Relaxed point defects in AcH2I (P-3m1)

Each is one defect in a periodic cell, named by the atoms that it adds and removes. Nearby atoms may have rearranged, and its site needn't be the most stable one. Unless it was free, the lattice is the bulk crystal's, which may come from another functional.

One H vacancy (Ac14H27I14, charge -1), loosely relaxed in r2SCAN+rVV10:
55
Lattice="2.1359 11.0985 0 -8.5436 7.399 0 -2.1359 3.6995 11.6281" pbc="T T T"
H -4.305 4.941 0.73
H -0.021 4.914 0.732
H -2.128 8.638 0.731
H -6.366 8.654 0.755
H -4.284 12.333 0.753
H -0.043 12.36 0.766
H -6.42 15.979 0.763
H -2.157 3.714 1.578
H -4.266 7.392 1.576
H -0.022 7.387 1.582
H -6.415 11.104 1.573
H -2.159 11.101 1.575
H -4.286 14.788 1.574
Ac -0.005 2.452 1.738
Ac -6.431 6.17 1.742
Ac 0.007 9.873 1.744
Ac -2.136 6.165 1.794
Ac -4.281 9.863 1.789
Ac -6.416 13.561 1.794
Ac -2.144 13.567 1.788
I -4.276 4.928 4.102
I -6.443 8.615 4.065
I -2.148 8.629 4.1
I -8.55 12.33 4.097
I -4.288 12.322 4.098
I 0.014 12.323 4.065
I -6.419 16.05 4.071
I -2.129 6.202 7.541
I -8.518 9.839 7.539
I -4.264 9.869 7.533
I -2.154 13.538 7.54
I 0.025 9.891 7.56
I -6.435 13.562 7.562
I -4.248 17.235 7.565
H -2.124 3.694 9.702
Ac -6.402 8.614 9.829
Ac -2.124 8.64 9.836
Ac -4.28 12.333 9.835
Ac -8.598 12.292 9.892
Ac -6.407 16.027 9.862
Ac -2.072 15.991 9.898
Ac -8.543 19.785 9.906
H -6.403 18.499 10.037
H -4.248 7.39 10.067
H -6.409 11.08 10.051
H -2.132 11.107 10.061
H -8.539 14.783 10.066
H -4.254 14.795 10.054
H -2.124 6.189 10.871
H -8.519 9.843 10.875
H -4.269 9.861 10.887
H -2.162 13.543 10.879
H -6.37 13.573 10.899
H -8.544 17.221 10.903
H -4.296 17.275 10.905

One H vacancy (Ac14H27I14, atomic moments summing to 0.3 μB), loosely relaxed in r2SCAN+rVV10:
55
Lattice="2.1359 11.0985 0 -8.5436 7.399 0 -2.1359 3.6995 11.6281" pbc="T T T"
H -4.303 4.94 0.739
H -0.014 4.912 0.739
H -6.44 8.62 0.739
H -2.13 8.641 0.738
H -4.284 12.332 0.742
H 0.01 12.318 0.742
H -6.417 16.052 0.742
H -2.155 3.702 1.565
H -4.28 7.397 1.567
H -0.015 7.393 1.569
H -6.422 11.104 1.57
H -2.157 11.092 1.571
H -4.281 14.793 1.572
Ac -0.007 2.468 1.777
Ac -6.416 6.165 1.781
Ac -2.141 6.164 1.785
Ac -4.291 9.865 1.789
Ac -0.007 9.863 1.78
Ac -6.411 13.568 1.791
Ac -2.141 13.554 1.788
I -4.288 4.926 4.082
I -6.434 8.622 4.08
I -2.144 8.631 4.081
I -8.552 12.323 4.082
I -4.286 12.323 4.089
I 0.004 12.324 4.077
I -6.418 16.041 4.083
I -2.131 6.17 7.537
I -8.531 9.857 7.538
I -4.265 9.864 7.529
I 0.014 9.867 7.538
I -6.407 13.568 7.537
I -2.131 13.556 7.537
I -4.262 17.258 7.539
Ac -6.4 8.623 9.828
Ac -2.132 8.634 9.829
Ac -8.547 12.324 9.84
Ac -4.273 12.326 9.826
Ac -6.405 16.026 9.839
Ac -2.126 16.021 9.842
Ac -8.542 19.732 9.845
H -2.126 3.694 9.979
H -4.256 7.393 10.061
H -6.401 11.089 10.056
H -2.129 11.098 10.059
H -8.537 14.792 10.064
H -4.261 14.791 10.061
H -6.397 18.494 10.057
H -2.128 6.166 10.884
H -8.533 9.856 10.887
H -4.266 9.86 10.89
H -6.394 13.56 10.893
H -2.136 13.555 10.887
H -8.539 17.251 10.895
H -4.27 17.263 10.894

One H vacancy (Ac28H55I28, charge +1), relaxed in r2SCAN+rVV10:
111
Lattice="4.2718 -7.399 11.6281 4.2718 7.399 11.6281 -14.9513 -3.6995 0" pbc="T T T"
H -8.549 -2.459 0.737
H -10.667 -3.688 1.54
Ac -2.255 -1.302 1.783
Ac -6.439 -1.231 1.784
I -12.869 -2.496 4.04
I -0.004 -2.417 4.037
I -2.093 1.209 4.036
I -8.564 -2.473 4.089
I -4.308 -2.486 4.089
I -8.541 -4.929 7.529
I -4.268 -4.937 7.533
I 0.004 -4.933 7.534
I -10.679 -1.227 7.532
I -6.404 -1.236 7.527
I -2.127 -1.242 7.524
I 2.142 -1.232 7.524
I -4.269 2.466 7.519
I 0.001 2.469 7.519
Ac -10.676 -6.155 9.82
Ac -6.408 -6.163 9.832
Ac -2.136 -6.172 9.83
Ac 2.133 -6.162 9.842
Ac -8.537 -2.461 9.826
Ac -4.265 -2.471 9.828
Ac 0.007 -2.465 9.828
Ac -10.679 1.232 9.841
Ac -6.397 1.228 9.818
Ac -2.135 1.228 9.82
Ac 2.136 1.24 9.823
Ac -0.006 4.93 9.818
H 2.144 -3.696 10.045
H -4.266 -0.004 10.045
H 0.007 0.002 10.046
H -6.408 3.695 10.048
H -2.138 3.694 10.047
H 2.135 3.705 10.044
H -8.545 -7.395 10.053
H -4.276 -7.407 10.071
H -10.677 -3.683 10.063
H -6.407 -3.697 10.055
H -2.123 -3.706 10.068
H -8.54 0.006 10.05
H -6.441 -8.652 10.907
H -10.68 -8.583 10.903
H 0.035 -4.953 10.906
H -8.547 -4.927 10.888
H -4.27 -4.936 10.886
H -10.679 -1.192 10.906
H -6.403 -1.229 10.887
H -2.131 -1.234 10.881
H 2.141 -1.229 10.885
H -8.503 2.446 10.904
H -4.273 2.461 10.885
H 0 2.47 10.881
H 2.097 6.142 10.902
H -8.741 -9.977 12.39
H 2.332 -6.283 12.389
H -6.408 -6.172 12.368
H -2.142 -6.167 12.367
H -8.548 -2.47 12.367
H -4.272 -2.475 12.364
H -0.007 -2.474 12.365
H 4.269 -2.477 12.38
H -6.421 1.239 12.382
H -2.135 1.233 12.359
H 2.137 1.228 12.363
H 0.009 4.939 12.379
H 4.271 5.157 12.388
H -8.531 -7.392 13.173
H -4.288 -7.402 13.217
H -0.02 -7.387 13.17
H -6.404 -3.706 13.199
H -2.138 -3.707 13.213
H 2.111 -3.695 13.165
H -8.549 -0.023 13.172
H -4.276 0 13.187
H -0.011 -0.006 13.193
H 4.268 -0.001 13.207
H -2.13 3.704 13.189
H 2.138 3.678 13.164
Ac -6.395 -8.619 13.425
Ac -8.533 -4.913 13.413
Ac -4.274 -4.937 13.417
Ac -0.03 -4.919 13.425
Ac 4.269 -4.799 13.412
Ac -6.394 -1.259 13.412
Ac -2.143 -1.241 13.411
Ac 2.117 -1.213 13.41
Ac -8.431 2.398 13.412
Ac -0.014 2.442 13.407
Ac 4.269 2.44 13.423
Ac -4.246 2.465 13.41
I -6.423 -6.166 15.72
I -2.139 -6.177 15.72
I -8.548 -2.454 15.721
I -4.27 -2.476 15.716
I 0.004 -2.466 15.717
I 4.267 -2.431 15.719
I -6.382 1.216 15.721
I -2.136 1.224 15.714
I 2.13 1.246 15.718
I -4.285 -4.921 19.178
I -6.404 -1.252 19.177
I -2.133 -1.23 19.166
I 2.136 -1.233 19.156
I 6.425 -1.222 19.173
Ac -4.265 -2.461 21.471
Ac 0 -2.474 21.453
H 4.275 -0.003 21.677
H -6.407 -3.697 21.888
H 2.137 -1.24 22.515
